Relaxed crystal structures

CsLiBrCl (Cmcm), relaxed in r2SCAN+rVV10:
{"group": "Cmcm", "cell": {"a": 4.384, "b": 15.288, "c": 7.364}, "sites": [["Cs", "4c", 0, 0.3712, 0.25], ["Li", "4c", 0, 0.0935, 0.25], ["Br", "4c", 0, 0.681, 0.25], ["Cl", "4a", 0, 0, 0]]}

Cs2BrCl (P4/mmm), relaxed in r2SCAN+rVV10:
{"group": "P4/mmm", "cell": {"a": 4.17, "c": 8.361}, "sites": [["Cs", "2h", 0.5, 0.5, 0.2405], ["Cl", "1a", 0, 0, 0], ["Br", "1b", 0, 0, 0.5]]}

Cs2BrCl (R-3m), relaxed in r2SCAN+rVV10:
{"group": "R-3m", "cell": {"a": 5, "c": 24.482}, "sites": [["Cs", "6c", 0, 0, 0.2542], ["Cl", "3a", 0, 0, 0], ["Br", "3b", 0, 0, 0.5]]}

Rb2BrCl (R-3m), relaxed in r2SCAN+rVV10:
{"group": "R-3m", "cell": {"a": 4.733, "c": 23.203}, "sites": [["Rb", "6c", 0, 0, 0.2541], ["Cl", "3a", 0, 0, 0], ["Br", "3b", 0, 0, 0.5]]}

Rb5I3BrCl (R3m), relaxed in r2SCAN+rVV10:
{"group": "R3m", "cell": {"a": 4.983, "c": 61.191}, "sites": [["Cl", "3a", 0, 0, 0], ["Rb", "3a", 0, 0, 0.6945], ["I", "3a", 0, 0, 0.397], ["Rb", "3a", 0, 0, 0.0995], ["Br", "3a", 0, 0, 0.7973], ["Rb", "3a", 0, 0, 0.4952], ["I", "3a", 0, 0, 0.1978], ["Rb", "3a", 0, 0, 0.9004], ["I", "3a", 0, 0, 0.603], ["Rb", "3a", 0, 0, 0.3055]]}

Cs6Te2BrCl (P4mm), relaxed in r2SCAN+rVV10:
{"group": "P4mm", "cell": {"a": 6.085, "c": 13.354}, "sites": [["Cs", "2c", 0.5, 0, 0.157], ["Cs", "2c", 0.5, 0, 0.504], ["Cs", "2c", 0.5, 0, 0.8516], ["Te", "1a", 0, 0, 0.3318], ["Te", "1b", 0.5, 0.5, 0.6749], ["Cl", "1a", 0, 0, 0.9827], ["Br", "1b", 0.5, 0.5, 0.0184]]}

Cs6Te2BrCl (P-3m1), relaxed in r2SCAN+rVV10:
{"group": "P-3m1", "cell": {"a": 6.198, "c": 13.412}, "sites": [["Cs", "2c", 0, 0, 0.2564], ["Cs", "2d", "1/3", "2/3", 0.0884], ["Cs", "2d", "1/3", "2/3", 0.4269], ["Te", "2d", "1/3", "2/3", 0.7419], ["Br", "1a", 0, 0, 0], ["Cl", "1b", 0, 0, 0.5]]}

Cs5SbBrCl (R3m), relaxed in r2SCAN+rVV10:
{"group": "R3m", "cell": {"a": 6.218, "c": 36.586}, "sites": [["Sb", "3a", 0, 0, 0], ["Cs", "3a", 0, 0, 0.1005], ["Cl", "3a", 0, 0, 0.2009], ["Cs", "3a", 0, 0, 0.3021], ["Cs", "3a", 0, 0, 0.5036], ["Cs", "3a", 0, 0, 0.6965], ["Br", "3a", 0, 0, 0.8001], ["Cs", "3a", 0, 0, 0.9008]]}

Cs4TeBrCl (I4mm), relaxed in r2SCAN+rVV10:
{"group": "I4mm", "cell": {"a": 6.023, "c": 17.703}, "sites": [["Te", "2a", 0, 0, 0], ["Cs", "4b", 0, 0.5, 0.1331], ["Cs", "4b", 0, 0.5, 0.865], ["Cl", "2a", 0, 0, 0.2644], ["Br", "2a", 0, 0, 0.7395]]}

Fr6Te2BrCl (P4mm), relaxed in r2SCAN+rVV10:
{"group": "P4mm", "cell": {"a": 6.197, "c": 13.575}, "sites": [["Fr", "2c", 0.5, 0, 0.1575], ["Fr", "2c", 0.5, 0, 0.5035], ["Fr", "2c", 0.5, 0, 0.85], ["Te", "1a", 0, 0, 0.3318], ["Te", "1b", 0.5, 0.5, 0.6739], ["Cl", "1a", 0, 0, 0.9825], ["Br", "1b", 0.5, 0.5, 0.0176]]}

Fr5I3BrCl (P4mm), relaxed in r2SCAN+rVV10:
{"group": "P4mm", "cell": {"a": 4.459, "c": 22.501}, "sites": [["Cl", "1a", 0, 0, 0], ["Fr", "1b", 0.5, 0.5, 0.0892], ["I", "1a", 0, 0, 0.195], ["Fr", "1b", 0.5, 0.5, 0.3007], ["Br", "1a", 0, 0, 0.395], ["Fr", "1b", 0.5, 0.5, 0.4892], ["I", "1a", 0, 0, 0.5947], ["Fr", "1b", 0.5, 0.5, 0.6999], ["I", "1a", 0, 0, 0.805], ["Fr", "1b", 0.5, 0.5, 0.9108]]}

CsPbBr2Cl (P4/mmm), relaxed in r2SCAN+rVV10:
{"group": "P4/mmm", "cell": {"a": 5.894, "c": 5.61}, "sites": [["Cs", "1d", 0.5, 0.5, 0.5], ["Pb", "1a", 0, 0, 0], ["Br", "2f", 0, 0.5, 0], ["Cl", "1b", 0, 0, 0.5]]}

Cs6Po2BrCl (P4mm), relaxed in r2SCAN+rVV10:
{"group": "P4mm", "cell": {"a": 6.145, "c": 13.59}, "sites": [["Cs", "2c", 0.5, 0, 0.157], ["Cs", "2c", 0.5, 0, 0.5078], ["Cs", "2c", 0.5, 0, 0.8591], ["Po", "1a", 0, 0, 0.3335], ["Po", "1b", 0.5, 0.5, 0.6808], ["Cl", "1a", 0, 0, 0.9864], ["Br", "1b", 0.5, 0.5, 0.0224]]}

Cs2Po (Pnma), relaxed in r2SCAN+rVV10:
{"group": "Pnma", "cell": {"a": 8.42, "b": 6.207, "c": 11.723}, "sites": [["Po", "4c", 0.2334, 0.25, 0.101], ["Cs", "4c", 0.0272, 0.25, 0.7935], ["Cs", "4c", 0.2003, 0.25, 0.4234]]}

Fr5I3BrCl (R3m), relaxed in r2SCAN+rVV10:
{"group": "R3m", "cell": {"a": 6.341, "c": 38.886}, "sites": [["Cl", "3a", 0, 0, 0], ["Fr", "3a", 0, 0, 0.0925], ["I", "3a", 0, 0, 0.1991], ["Fr", "3a", 0, 0, 0.304], ["Br", "3a", 0, 0, 0.3977], ["Fr", "3a", 0, 0, 0.4966], ["I", "3a", 0, 0, 0.6004], ["Fr", "3a", 0, 0, 0.6982], ["I", "3a", 0, 0, 0.7973], ["Fr", "3a", 0, 0, 0.9024]]}
